Relaxed point defects in Ag2CdGeSe4 (I-42m)

Each is one defect in a periodic cell, named by the atoms that it adds and removes. Nearby atoms may have rearranged, and its site needn't be the most stable one. Unless it was free, the lattice is the bulk crystal's, which may come from another functional.

One interstitial Ge atom (Ag12Cd6Ge7Se24, charge +2), loosely relaxed in r2SCAN+rVV10:
49
Lattice="2.9293 -8.788 -6.0577 2.9293 8.788 -6.0577 8.788 -2.9293 6.0577" pbc="T T T"
Ag 5.779 -3.011 -9.184
Ag 5.882 2.808 -8.989
Ag 8.791 -0.107 -8.928
Se 4.451 1.201 -7.572
Se 7.095 -1.437 -7.519
Se 4.6 -4.534 -7.331
Cd 8.796 -2.901 -6.084
Ge 5.848 -0.013 -6.075
Ge 5.837 5.856 -6.063
Ge 6.02 -5.907 -5.92
Cd 2.993 -2.901 -5.803
Se 13.081 -4.506 -4.826
Se 10.416 -1.35 -4.658
Se 7.247 1.341 -4.718
Se 4.495 4.481 -4.659
Se 4.653 -7.211 -4.498
Se 7.342 -4.527 -4.527
Se 4.58 -1.27 -4.494
Ag 5.828 2.832 -3.163
Ag 11.599 -3.088 -3.123
Ag 8.761 -0.033 -3.132
Ag 8.933 -5.908 -2.986
Ag 5.887 -2.988 -3.022
Ag 8.745 5.889 -2.964
Ge 11.777 -5.844 -2.92
Ag 2.856 -0.019 -2.94
Se 10.148 1.55 -1.591
Se 7.355 4.234 -1.552
Se 10.155 -10.088 -1.485
Se 4.233 -4.256 -1.463
Se 1.508 -1.663 -1.46
Se 7.474 -1.568 -1.472
Se 7.496 -7.453 -1.441
Se 4.294 1.598 -1.446
Se 10.109 -4.257 -1.278
Ge 8.796 2.919 -0.263
Cd 0.248 0.239 -0.15
Cd 5.897 -5.794 -0.053
Cd 5.707 -0.175 -0.119
Cd 11.752 -0.021 -0.104
Ge 8.847 -8.762 0.008
Ge 8.735 -2.804 0.094
Se 7.505 1.554 1.284
Se 10.198 -7.524 1.518
Se 7.404 -4.183 1.465
Se 4.216 -1.613 1.486
Se 10.187 -1.528 1.467
Ag 8.757 -5.86 2.867
Ag 8.886 0.066 3.059

Se in place of one Ag atom (Ag11Cd6Ge6Se25, charge +1), loosely relaxed in r2SCAN+rVV10:
48
Lattice="2.9293 -8.788 -6.0577 2.9293 8.788 -6.0577 8.788 -2.9293 6.0577" pbc="T T T"
Ag 5.787 -2.731 -9.002
Se 4.501 -4.511 -7.593
Se 7.225 -1.252 -7.428
Se 4.578 1.389 -7.328
Ge 5.974 -5.68 -6.161
Cd 3.201 -2.646 -6.207
Ge 11.61 -0.032 -6.191
Cd 8.856 -2.853 -6.036
Cd 8.733 3.049 -5.951
Ge 5.935 0.059 -5.908
Cd 2.983 3.046 -5.938
Ge 5.87 5.915 -5.94
Se 4.502 -7.277 -5.005
Se 7.162 -4.383 -4.585
Se 13.007 -4.435 -4.616
Se 10.521 -1.373 -4.567
Se 4.719 -1.408 -4.471
Se 7.313 1.328 -4.46
Se 4.487 4.66 -4.456
Se 2.672 -6.233 -3.815
Ag 5.673 -8.586 -3.052
Ag 8.704 -5.875 -3.139
Ag 5.82 2.913 -3.07
Ag 8.694 5.726 -3.149
Ag 8.865 -0.162 -2.972
Ag 3.015 -0.1 -3.03
Ag 11.853 2.694 -3.007
Ag 11.797 -2.972 -2.782
Ag 5.781 -3.177 -2.666
Se 9.999 -10.109 -1.618
Se 1.615 -1.646 -1.459
Se 7.358 -7.349 -1.434
Se 10.044 -4.328 -1.436
Se 7.442 -1.645 -1.361
Se 4.268 1.585 -1.431
Se 10.109 1.563 -1.406
Se 7.401 4.247 -1.431
Se 4.008 -4.406 -1.306
Cd 11.498 5.717 -0.298
Ge 8.785 2.958 0.007
Ge 8.824 -2.937 0.079
Cd 5.893 0.026 0.057
Se 10.226 -7.41 1.162
Se 7.577 -4.349 1.549
Se 10.235 -1.629 1.477
Se 4.225 -1.454 1.537
Se 7.491 1.61 1.478
Ag 8.808 -0.079 2.963

Se in place of one Ge atom (Ag12Cd6Ge5Se25, charge +1, atomic moments summing to 0.7 μB), relaxed in r2SCAN+rVV10:
48
Lattice="2.9293 -8.788 -6.0577 2.9293 8.788 -6.0577 8.788 -2.9293 6.0577" pbc="T T T"
Ag 6.015 -2.943 -9.036
Ag 5.796 2.874 -8.954
Se 7.466 -1.26 -7.708
Se 4.45 1.142 -7.615
Se 4.512 -4.405 -7.479
Cd 8.85 -2.914 -6.098
Se 5.946 -0.097 -6.086
Cd 3.029 2.903 -6.13
Ge 5.901 5.819 -6.051
Cd 2.956 -8.778 -6.019
Ge 5.841 -5.75 -6.038
Cd 2.924 -2.846 -5.96
Se 4.504 -7.104 -4.612
Se 13.131 -4.595 -4.589
Se 7.18 -4.395 -4.594
Se 10.383 -1.299 -4.613
Se 4.576 4.445 -4.623
Se 7.264 1.392 -4.534
Se 4.204 -1.118 -4.391
Ag 6.056 -8.654 -3.252
Ag 11.595 -3.072 -3.171
Ag 5.608 -2.856 -3.186
Ag 8.772 -5.821 -3.106
Ag 11.664 2.817 -3.111
Ag 8.729 -0.047 -2.987
Ag 5.849 2.872 -2.953
Ag 8.804 5.832 -2.966
Ag 2.537 0.119 -2.799
Se 7.349 -1.673 -1.504
Se 10.153 -10.135 -1.441
Se 7.499 -7.431 -1.443
Se 4.297 -4.32 -1.437
Se 10.085 -4.284 -1.431
Se 1.489 -1.74 -1.393
Se 10.122 1.529 -1.448
Se 4.183 1.616 -1.407
Se 7.484 4.204 -1.425
Ge 8.83 -8.782 -0.007
Cd 5.937 -5.845 0.029
Ge 8.754 -2.901 -0.03
Cd 5.876 0.018 -0.047
Ge 8.829 2.883 0.024
Se 4.353 -1.645 1.419
Se 10.122 -1.522 1.377
Se 10.188 -7.495 1.457
Se 7.486 -4.231 1.478
Se 7.455 1.56 1.464
Ag 8.849 0.001 3.067

Ag in place of one Se atom (Ag13Cd6Ge6Se23, charge +1), relaxed in r2SCAN+rVV10:
48
Lattice="2.9293 -8.788 -6.0577 2.9293 8.788 -6.0577 8.788 -2.9293 6.0577" pbc="T T T"
Ag 5.805 -3.069 -9.18
Ag 8.928 -0.287 -8.738
Ag 5.646 3.099 -8.707
Se 4.455 1.194 -7.566
Se 4.532 -4.542 -7.464
Se 7.066 -1.451 -7.491
Cd 2.997 -2.872 -6.094
Ge 5.729 -6.001 -5.98
Cd 8.754 -2.98 -6.027
Ge 5.864 0.014 -6.035
Ge 11.736 -0.037 -6.042
Se 4.551 4.51 -4.684
Se 7.169 -4.61 -4.619
Se 13.062 -4.503 -4.598
Se 4.495 -1.27 -4.587
Se 10.321 -1.303 -4.618
Se 7.241 1.341 -4.63
Ag 4.403 -7.322 -4.291
Ag 5.906 -2.914 -3.181
Ag 8.833 -5.9 -3.126
Ag 11.528 -3.024 -3.093
Ag 5.949 2.997 -3.078
Ag 2.967 0.129 -2.962
Ag 8.762 0.007 -2.931
Se 10.118 -10.129 -1.487
Se 1.596 -1.57 -1.521
Se 7.41 -1.631 -1.454
Se 4.304 1.726 -1.46
Se 10.177 1.664 -1.516
Se 7.485 4.329 -1.462
Se 7.519 -7.414 -1.43
Se 10.053 -4.324 -1.418
Se 4.357 -4.149 -1.438
Cd 11.719 0.004 -0.085
Cd 5.904 0.109 -0.108
Ge 8.822 2.96 -0.051
Cd 11.621 5.759 -0.135
Cd 5.891 -5.825 0.017
Ge 2.915 -2.867 -0.021
Ge 8.788 -2.902 0.01
Se 10.301 -7.556 1.399
Se 10.165 -1.567 1.416
Se 4.197 -1.393 1.365
Se 7.537 1.584 1.393
Se 7.46 -4.232 1.49
Ag 8.907 -5.93 2.861
Ag 5.755 -2.807 2.901
Ag 8.846 -0.001 3.033

Ag in place of one Se atom (Ag13Cd6Ge6Se23, charge -1), relaxed in r2SCAN+rVV10:
48
Lattice="2.9293 -8.788 -6.0577 2.9293 8.788 -6.0577 8.788 -2.9293 6.0577" pbc="T T T"
Ag 5.835 2.011 -9.829
Ag 5.703 -3.028 -9.133
Ag 9.228 -0.497 -8.433
Se 7.072 -1.463 -7.452
Se 4.652 1.459 -7.478
Se 4.553 -4.568 -7.384
Cd 2.951 2.985 -6.071
Cd 3.036 -2.909 -6.002
Cd 8.864 -2.871 -5.997
Ge 5.886 0.04 -6.017
Ge 5.919 -5.996 -5.877
Cd 14.467 -2.792 -5.776
Se 7.345 1.335 -4.654
Ag 5.113 -8.082 -4.632
Se 7.317 -4.413 -4.582
Se 10.418 -1.241 -4.564
Se 4.528 4.623 -4.623
Se 12.88 -4.549 -4.546
Se 4.52 -1.228 -4.533
Ag 6.057 3.056 -3.185
Ag 8.909 -5.838 -3.142
Ag 5.677 -3.115 -3.074
Ag 11.717 -2.822 -2.876
Ag 8.787 -0.01 -2.877
Ag 2.857 0.066 -2.888
Se 4.354 1.793 -1.657
Se 3.954 -4.291 -1.558
Se 7.372 -1.71 -1.533
Se 1.333 -1.482 -1.467
Se 10.162 1.672 -1.461
Se 7.504 4.36 -1.461
Se 9.988 -10.119 -1.44
Se 7.531 -7.273 -1.372
Se 10.127 -4.28 -1.354
Cd 5.903 0.157 -0.329
Cd 5.73 -5.658 -0.089
Ge 2.766 -2.807 -0.128
Ge 8.768 -2.873 0.011
Ge 8.729 2.911 0.007
Ge 8.838 -8.68 0.067
Se 4.081 -1.248 1.209
Se 10.128 -1.535 1.435
Se 7.443 1.442 1.39
Se 7.309 -4.122 1.462
Se 10.307 -7.533 1.572
Ag 8.761 -5.832 2.801
Ag 5.571 -2.612 2.868
Ag 8.807 -0.036 3.169

Ag in place of one Se atom (Ag13Cd6Ge6Se23, charge -3), loosely relaxed in r2SCAN+rVV10:
48
Lattice="2.9293 -8.788 -6.0577 2.9293 8.788 -6.0577 8.788 -2.9293 6.0577" pbc="T T T"
Ag 8 0.193 -9.572
Ag 6.066 2.186 -9.544
Ag 5.852 -2.801 -9.072
Se 4.555 -4.508 -7.576
Se 7.235 -1.287 -7.437
Se 4.516 1.341 -7.429
Cd 9.077 -2.725 -6.103
Ge 5.787 -5.973 -5.962
Cd 3.03 -3.005 -6.039
Ge 5.855 -0.004 -5.995
Cd 2.925 2.975 -6.005
Cd 3.2 -8.479 -5.512
Se 7.43 -4.345 -4.83
Se 13.012 -4.491 -4.647
Se 7.232 1.338 -4.58
Se 4.477 4.611 -4.61
Se 4.505 -1.331 -4.539
Se 10.552 -1.257 -4.51
Ag 5.816 -5.959 -3.222
Ag 8.651 -5.941 -3.051
Ag 5.827 -3.132 -3.083
Ag 5.896 3.052 -3.083
Ag 8.772 -0.067 -2.959
Ag 11.706 -3.042 -2.899
Ag 2.837 -0.048 -2.9
Se 4.097 -4.479 -1.593
Se 4.309 1.639 -1.564
Se 7.331 -7.677 -1.544
Se 10.132 1.605 -1.457
Se 7.555 4.333 -1.528
Se 10.06 -4.401 -1.388
Se 7.355 -1.677 -1.442
Se 10.291 -10.348 -1.321
Se 1.275 -1.406 -1.345
Cd 5.83 -5.931 -0.17
Ge 2.852 -2.806 -0.132
Ge 8.976 -8.78 -0.042
Ge 8.745 -2.974 0.002
Cd 5.742 0.019 -0.048
Ge 8.763 2.933 0.016
Se 7.356 -4.33 1.405
Se 10.091 -1.62 1.429
Se 7.397 1.518 1.416
Se 4.055 -1.368 1.516
Se 10.384 -7.577 1.594
Ag 8.888 -5.89 2.923
Ag 5.858 -2.68 2.872
Ag 8.708 -0.037 3.104

Ag in place of one Se atom (Ag13Cd6Ge6Se23, charge -2, atomic moments summing to 0.6 μB), loosely relaxed in r2SCAN+rVV10:
48
Lattice="2.9293 -8.788 -6.0577 2.9293 8.788 -6.0577 8.788 -2.9293 6.0577" pbc="T T T"
Ag 8.001 0.175 -9.538
Ag 6.045 2.186 -9.503
Ag 5.878 -2.798 -9.11
Se 4.562 -4.477 -7.616
Se 7.229 -1.31 -7.431
Se 4.505 1.329 -7.435
Ge 5.742 -6.004 -6.05
Cd 3.024 -2.988 -6.073
Cd 9.044 -2.751 -6.094
Ge 5.85 -0.01 -5.998
Cd 2.913 2.961 -6.015
Cd 3.213 -8.467 -5.557
Se 7.356 -4.403 -4.842
Se 13.035 -4.452 -4.643
Se 4.502 -1.339 -4.551
Se 7.244 1.328 -4.601
Se 4.495 4.588 -4.615
Se 10.514 -1.269 -4.496
Ag 5.775 -5.977 -3.271
Ag 8.626 -5.947 -3.075
Ag 5.814 -3.135 -3.09
Ag 5.927 3.036 -3.107
Ag 11.687 -3.048 -2.889
Ag 8.748 -0.06 -2.94
Ag 2.859 -0.03 -2.914
Se 4.09 -4.441 -1.559
Se 4.338 1.647 -1.586
Se 7.367 -7.686 -1.516
Se 10.133 1.614 -1.456
Se 7.542 4.331 -1.507
Se 10.032 -4.404 -1.399
Se 7.345 -1.685 -1.437
Se 10.264 -10.272 -1.297
Se 1.369 -1.432 -1.318
Cd 5.841 -5.922 -0.161
Ge 2.887 -2.825 -0.067
Cd 5.779 0.048 -0.056
Ge 8.935 -8.775 0.016
Ge 8.744 -2.971 0.008
Ge 8.793 2.957 0.015
Se 7.368 -4.329 1.424
Se 10.091 -1.621 1.438
Se 7.43 1.56 1.416
Se 4.088 -1.364 1.514
Se 10.368 -7.569 1.577
Ag 5.864 -2.719 2.903
Ag 8.882 -5.882 2.952
Ag 8.722 -0.032 3.091

Ag in place of one Cd atom (Ag13Cd5Ge6Se24, charge -1), relaxed in r2SCAN+rVV10:
48
Lattice="2.9293 -8.788 -6.0577 2.9293 8.788 -6.0577 8.788 -2.9293 6.0577" pbc="T T T"
Ag 5.816 -2.945 -9.121
Ag 8.727 -0.028 -9.149
Se 4.526 -4.527 -7.497
Se 7.174 -1.353 -7.516
Se 4.502 1.32 -7.528
Ag 2.952 -8.756 -6.068
Cd 2.948 -2.918 -6.057
Cd 8.831 -2.893 -6.071
Ge 5.868 0.019 -6.076
Cd 2.95 2.962 -6.077
Ge 5.863 -5.84 -6.019
Se 13.091 -4.494 -4.655
Se 4.519 -7.18 -4.641
Se 7.252 -4.491 -4.617
Se 4.528 -1.305 -4.615
Se 10.404 -1.309 -4.617
Se 7.217 1.348 -4.625
Se 4.544 4.534 -4.627
Ag 2.928 -5.874 -3.056
Ag 5.837 -2.957 -3.055
Ag 11.702 -2.993 -3.068
Ag 8.775 -5.897 -3.009
Ag 2.906 -0.029 -2.986
Ag 8.772 -0.026 -3.022
Ag 5.84 2.906 -3.041
Ag 11.713 2.921 -3.005
Ag 8.79 5.876 -2.982
Se 7.394 -7.475 -1.464
Se 4.257 -4.286 -1.455
Se 10.122 -10.127 -1.414
Se 10.106 -4.267 -1.439
Se 1.567 -1.595 -1.425
Se 7.425 -1.607 -1.441
Se 4.249 1.604 -1.436
Se 10.092 1.59 -1.441
Se 7.441 4.242 -1.448
Ge 8.806 -8.765 -0.037
Cd 5.885 -5.829 -0.01
Ge 2.931 -2.899 -0.039
Ge 8.794 -2.907 0.01
Cd 5.853 0.026 0.009
Ge 8.799 2.956 0.039
Se 10.124 -7.42 1.438
Se 4.291 -1.602 1.439
Se 10.159 -1.577 1.442
Se 7.46 -4.246 1.459
Se 7.461 1.578 1.458
Ag 8.774 -0.044 3.052

Cd in place of one Se atom (Ag12Cd7Ge6Se23, charge +2), relaxed in r2SCAN+rVV10:
48
Lattice="2.9293 -8.788 -6.0577 2.9293 8.788 -6.0577 8.788 -2.9293 6.0577" pbc="T T T"
Ag 5.804 -2.99 -9.23
Ag 8.902 -0.315 -8.735
Ag 5.659 3.059 -8.706
Se 4.549 -4.475 -7.472
Se 7.054 -1.482 -7.465
Se 4.448 1.181 -7.547
Ge 5.915 -5.833 -6.11
Cd 8.791 -2.943 -6.004
Cd 2.969 -2.844 -6.043
Ge 11.736 -0.051 -6.042
Ge 5.851 -0.002 -6.017
Se 4.522 4.514 -4.689
Se 7.21 -4.573 -4.568
Se 12.966 -4.504 -4.582
Se 4.484 -1.266 -4.556
Se 10.329 -1.286 -4.593
Se 7.277 1.28 -4.628
Cd 4.419 -7.324 -4.346
Ag 5.872 -2.913 -3.151
Ag 6.042 3.03 -3.189
Ag 8.838 -5.945 -3.095
Ag 11.486 -2.999 -3.037
Ag 8.795 0.01 -2.862
Ag 2.978 0.182 -2.947
Se 10.13 -10.112 -1.515
Se 1.622 -1.558 -1.548
Se 7.412 -1.648 -1.459
Se 10.197 1.703 -1.516
Se 4.4 1.765 -1.513
Se 7.499 -7.44 -1.425
Se 10.03 -4.343 -1.399
Se 4.344 -4.172 -1.422
Se 7.454 4.319 -1.449
Cd 11.46 5.587 -0.266
Cd 11.692 -0.006 -0.092
Cd 5.916 0.071 -0.099
Cd 5.889 -5.841 0.035
Ge 2.901 -2.877 -0.022
Ge 8.768 -2.916 0.029
Ge 8.783 2.922 -0.048
Se 10.313 -7.582 1.403
Se 10.155 -1.573 1.416
Se 4.182 -1.392 1.362
Se 7.52 1.546 1.408
Se 7.43 -4.232 1.508
Ag 8.932 -5.906 2.822
Ag 5.727 -2.806 2.928
Ag 8.894 0.022 3.05

Cd in place of one Se atom (Ag12Cd7Ge6Se23, charge -2), loosely relaxed in r2SCAN+rVV10:
48
Lattice="2.9293 -8.788 -6.0577 2.9293 8.788 -6.0577 8.788 -2.9293 6.0577" pbc="T T T"
Ag 7.752 -0.045 -9.624
Ag 5.876 2.001 -9.587
Ag 5.925 -2.641 -9.131
Se 4.626 -4.425 -7.663
Se 4.505 1.323 -7.373
Se 7.282 -1.3 -7.34
Ge 5.791 -5.9 -6.076
Cd 3.071 -2.973 -6.082
Cd 9.158 -2.739 -6.034
Cd 2.917 2.993 -5.992
Ge 5.875 0.002 -5.948
Cd 3.146 -8.512 -5.687
Se 7.439 -4.342 -4.839
Se 12.987 -4.461 -4.68
Se 4.48 4.631 -4.597
Se 4.545 -1.363 -4.515
Se 10.581 -1.208 -4.458
Se 7.254 1.342 -4.541
Cd 5.637 -6.188 -3.301
Ag 8.585 -5.924 -3.062
Ag 5.844 -3.234 -3.073
Ag 5.889 3.053 -3.103
Ag 2.862 -0.038 -2.962
Ag 11.712 -3.046 -2.883
Ag 8.748 -0.072 -2.894
Se 4.3 1.658 -1.583
Se 4.106 -4.415 -1.497
Se 10.144 1.614 -1.462
Se 7.546 4.33 -1.532
Se 10.247 -10.242 -1.374
Se 7.413 -7.63 -1.439
Se 10.051 -4.401 -1.39
Se 7.336 -1.709 -1.436
Se 1.375 -1.468 -1.386
Cd 5.856 -5.894 -0.079
Ge 2.87 -2.811 -0.069
Cd 5.752 0.031 -0.067
Ge 8.996 -8.755 0.024
Ge 8.761 -2.962 0.016
Ge 8.76 2.931 -0.004
Se 10.091 -1.593 1.443
Se 7.382 1.55 1.401
Se 7.399 -4.302 1.462
Se 4.048 -1.345 1.511
Se 10.455 -7.579 1.579
Ag 8.92 -5.925 2.907
Ag 5.828 -2.691 2.873
Ag 8.738 0.041 3.084

Cd in place of one Se atom (Ag12Cd7Ge6Se23, charge +1, atomic moments summing to 0.6 μB), relaxed in r2SCAN+rVV10:
48
Lattice="2.9293 -8.788 -6.0577 2.9293 8.788 -6.0577 8.788 -2.9293 6.0577" pbc="T T T"
Ag 5.824 -2.976 -9.249
Ag 8.895 -0.293 -8.717
Ag 5.66 3.02 -8.715
Se 4.585 -4.47 -7.504
Se 4.41 1.191 -7.498
Se 7.053 -1.481 -7.444
Cd 3.019 -2.866 -6.084
Ge 5.868 -5.882 -6.045
Cd 8.828 -2.924 -6.015
Ge 5.851 0.002 -6.011
Se 4.546 4.518 -4.684
Se 7.266 -4.539 -4.609
Se 12.945 -4.528 -4.586
Se 4.484 -1.267 -4.55
Se 10.358 -1.264 -4.593
Se 7.289 1.295 -4.637
Cd 4.35 -7.428 -4.348
Ag 5.884 -2.94 -3.182
Ag 6.03 3.012 -3.172
Ag 8.851 -5.931 -3.126
Ag 11.493 -3.006 -3.04
Ag 8.786 -0.002 -2.869
Ag 2.967 0.16 -2.938
Se 10.122 -10.123 -1.498
Se 4.331 -4.173 -1.45
Se 7.401 -1.656 -1.46
Se 1.587 -1.557 -1.529
Se 10.191 1.687 -1.507
Se 4.381 1.768 -1.533
Se 7.478 4.332 -1.47
Se 7.523 -7.428 -1.437
Se 10.036 -4.347 -1.389
Cd 5.883 0.089 -0.141
Ge 8.767 2.919 -0.052
Cd 11.51 5.659 -0.142
Ge 8.835 -8.812 0.019
Cd 5.885 -5.837 -0.002
Ge 2.902 -2.867 -0.033
Ge 8.771 -2.913 0.025
Cd 11.681 0.009 -0.048
Se 10.326 -7.548 1.411
Se 10.136 -1.576 1.439
Se 4.172 -1.38 1.357
Se 7.51 1.518 1.39
Se 7.423 -4.237 1.491
Ag 8.911 -5.903 2.832
Ag 5.739 -2.79 2.896
Ag 8.877 0.022 3.08

Cd in place of one Se atom (Ag12Cd7Ge6Se23, charge -1, atomic moments summing to 0.6 μB), relaxed in r2SCAN+rVV10:
48
Lattice="2.9293 -8.788 -6.0577 2.9293 8.788 -6.0577 8.788 -2.9293 6.0577" pbc="T T T"
Ag 7.785 -0.043 -9.604
Ag 5.871 2 -9.573
Ag 5.975 -2.551 -9.184
Se 4.652 -4.356 -7.746
Se 4.515 1.313 -7.382
Se 7.302 -1.309 -7.326
Ge 5.703 -5.945 -6.209
Cd 3.065 -2.97 -6.129
Cd 9.113 -2.788 -5.999
Cd 2.922 2.987 -5.998
Ge 5.872 -0.011 -5.945
Cd 3.149 -8.561 -5.74
Se 7.322 -4.432 -4.851
Se 12.974 -4.399 -4.657
Se 4.496 4.641 -4.604
Se 4.534 -1.382 -4.534
Se 7.257 1.325 -4.542
Se 10.545 -1.229 -4.445
Cd 5.613 -6.192 -3.358
Ag 8.535 -5.968 -3.077
Ag 5.802 -3.248 -3.063
Ag 5.931 3.073 -3.14
Ag 2.899 -0.007 -2.98
Ag 8.727 -0.079 -2.871
Ag 11.659 -3.033 -2.824
Se 4.343 1.678 -1.622
Se 4.094 -4.416 -1.452
Se 10.145 1.617 -1.456
Se 7.532 4.334 -1.501
Se 10.254 -10.185 -1.352
Se 7.402 -7.657 -1.411
Se 10.001 -4.425 -1.395
Se 7.32 -1.722 -1.43
Se 1.464 -1.483 -1.381
Cd 5.786 0.067 -0.081
Cd 5.874 -5.886 -0.034
Ge 8.757 -2.96 0.024
Ge 2.92 -2.815 -0.023
Ge 8.789 2.951 -0.001
Ge 8.968 -8.756 0.068
Se 10.097 -1.59 1.442
Se 7.411 1.588 1.405
Se 7.419 -4.298 1.499
Se 4.092 -1.336 1.517
Se 10.453 -7.576 1.568
Ag 8.919 -5.937 2.939
Ag 5.837 -2.719 2.918
Ag 8.766 0.056 3.078

Cd in place of one Ag atom (Ag11Cd7Ge6Se24, charge +1), relaxed in r2SCAN+rVV10:
48
Lattice="2.9293 -8.788 -6.0577 2.9293 8.788 -6.0577 8.788 -2.9293 6.0577" pbc="T T T"
Ag 5.835 -2.979 -9.085
Ag 8.773 -0.078 -9.072
Cd 5.841 2.928 -9.079
Se 4.482 -4.546 -7.502
Se 7.167 -1.366 -7.504
Se 4.475 1.309 -7.508
Ge 5.873 -5.803 -6.054
Cd 2.976 -2.866 -6.082
Cd 8.819 -2.915 -6.06
Ge 5.911 0.022 -6.051
Ge 11.728 -0.025 -6.069
Ge 5.836 5.881 -6.042
Se 4.547 -7.216 -4.603
Se 7.235 -4.516 -4.601
Se 13.079 -4.526 -4.61
Se 4.55 -1.295 -4.618
Se 10.385 -1.314 -4.6
Se 7.223 1.375 -4.613
Se 4.539 4.512 -4.605
Ag 11.67 -2.978 -3.069
Ag 5.878 -2.932 -3.073
Ag 8.79 -5.889 -3.013
Ag 2.933 -0.007 -3.032
Ag 8.754 -0.02 -3.017
Ag 5.824 2.884 -3.005
Ag 11.677 2.944 -2.999
Ag 8.768 5.831 -3.018
Se 10.125 -10.142 -1.455
Se 7.458 -7.492 -1.455
Se 1.594 -1.594 -1.456
Se 10.09 1.59 -1.454
Se 7.43 4.248 -1.45
Se 4.291 -4.25 -1.441
Se 10.104 -4.271 -1.446
Se 7.426 -1.605 -1.442
Se 4.221 1.585 -1.418
Cd 5.925 -5.868 0.008
Ge 8.795 -2.908 -0.001
Cd 5.875 0.03 0.003
Cd 11.692 0.054 0.011
Ge 8.786 2.945 0.002
Cd 11.708 5.845 -0.016
Se 10.126 -7.398 1.436
Se 7.463 -4.249 1.446
Se 4.288 -1.596 1.431
Se 10.156 -1.59 1.44
Se 7.464 1.602 1.45
Ag 8.773 -0.037 2.997

Cd in place of one Ge atom (Ag12Cd7Ge5Se24, charge -2), loosely relaxed in r2SCAN+rVV10:
48
Lattice="2.9293 -8.788 -6.0577 2.9293 8.788 -6.0577 8.788 -2.9293 6.0577" pbc="T T T"
Cd 5.852 0.024 -12.034
Ag 5.821 -3.023 -9.096
Se 7.27 -1.456 -7.687
Se 4.372 1.435 -7.691
Se 4.462 -4.55 -7.487
Cd 8.757 -2.881 -6.179
Ge 5.86 -5.832 -6.055
Ge 11.674 0.013 -6.071
Cd 3.013 2.944 -6.143
Cd 2.953 -2.884 -5.982
Cd 5.868 0.044 -6.05
Cd 8.812 2.941 -5.946
Se 10.347 -1.355 -4.673
Se 4.536 -7.158 -4.584
Se 7.25 -4.517 -4.643
Se 13.05 -4.519 -4.556
Se 4.551 4.51 -4.622
Se 4.407 -1.444 -4.446
Se 7.36 1.466 -4.438
Ag 5.882 -8.834 -3.095
Ag 8.769 -5.894 -3.026
Ag 2.917 -5.802 -3.028
Ag 5.874 -2.998 -3.034
Ag 11.61 -2.963 -3.045
Ag 2.841 -0.038 -2.986
Ag 8.855 -0.029 -2.996
Ag 5.839 2.931 -3
Ag 11.703 2.895 -3.04
Ag 8.764 5.833 -3.018
Se 7.405 -7.447 -1.456
Se 7.475 -1.619 -1.476
Se 4.219 1.593 -1.465
Se 10.1 -10.146 -1.423
Se 4.289 -4.294 -1.406
Se 10.09 -4.299 -1.425
Se 1.528 -1.619 -1.375
Se 10.132 1.615 -1.402
Se 7.461 4.254 -1.415
Cd 5.899 0.032 -0.089
Ge 2.954 -2.939 0.004
Ge 8.837 -2.88 0.009
Ge 8.813 2.956 0.018
Se 10.1 -7.442 1.399
Se 4.35 -1.578 1.381
Se 10.177 -1.529 1.433
Se 7.455 1.59 1.431
Se 7.51 -4.207 1.462
Ag 8.747 -0.046 3.025

Cd in place of one Ge atom (Ag12Cd7Ge5Se24, charge -1, atomic moments summing to 0.7 μB), loosely relaxed in r2SCAN+rVV10:
48
Lattice="2.9293 -8.788 -6.0577 2.9293 8.788 -6.0577 8.788 -2.9293 6.0577" pbc="T T T"
Cd 5.857 0.032 -12.031
Ag 5.839 -3.022 -9.111
Se 7.263 -1.453 -7.684
Se 4.376 1.427 -7.692
Se 4.466 -4.543 -7.498
Cd 8.759 -2.889 -6.176
Ge 5.86 -5.823 -6.058
Cd 3.002 2.945 -6.15
Cd 2.939 -2.895 -5.994
Cd 5.85 0.031 -6.042
Se 10.327 -1.341 -4.658
Se 4.548 -7.156 -4.583
Se 7.239 -4.499 -4.639
Se 13.05 -4.531 -4.554
Se 4.557 4.488 -4.608
Se 7.362 1.485 -4.461
Se 4.39 -1.451 -4.44
Ag 5.879 -8.833 -3.091
Ag 11.617 -2.951 -3.074
Ag 8.761 -5.881 -3.033
Ag 2.923 -5.816 -3.035
Ag 5.862 -2.998 -3.023
Ag 2.826 -0.042 -2.972
Ag 8.84 -0.006 -3.011
Ag 5.852 2.93 -3.007
Ag 11.703 2.892 -3.043
Ag 8.767 5.834 -3.014
Se 7.404 -7.447 -1.455
Se 7.48 -1.619 -1.48
Se 4.222 1.597 -1.467
Se 10.095 -10.148 -1.414
Se 4.275 -4.304 -1.399
Se 10.101 -4.294 -1.44
Se 1.522 -1.638 -1.361
Se 10.122 1.616 -1.406
Se 7.465 4.247 -1.415
Cd 5.896 0.024 -0.09
Ge 8.751 -8.763 -0.015
Ge 2.967 -2.931 0.011
Ge 8.847 -2.884 0.001
Ge 8.798 2.939 0.032
Cd 5.921 -5.814 0.095
Se 10.102 -7.448 1.411
Se 4.349 -1.577 1.397
Se 10.194 -1.536 1.431
Se 7.443 1.574 1.445
Se 7.524 -4.193 1.474
Ag 8.759 -0.06 3.023
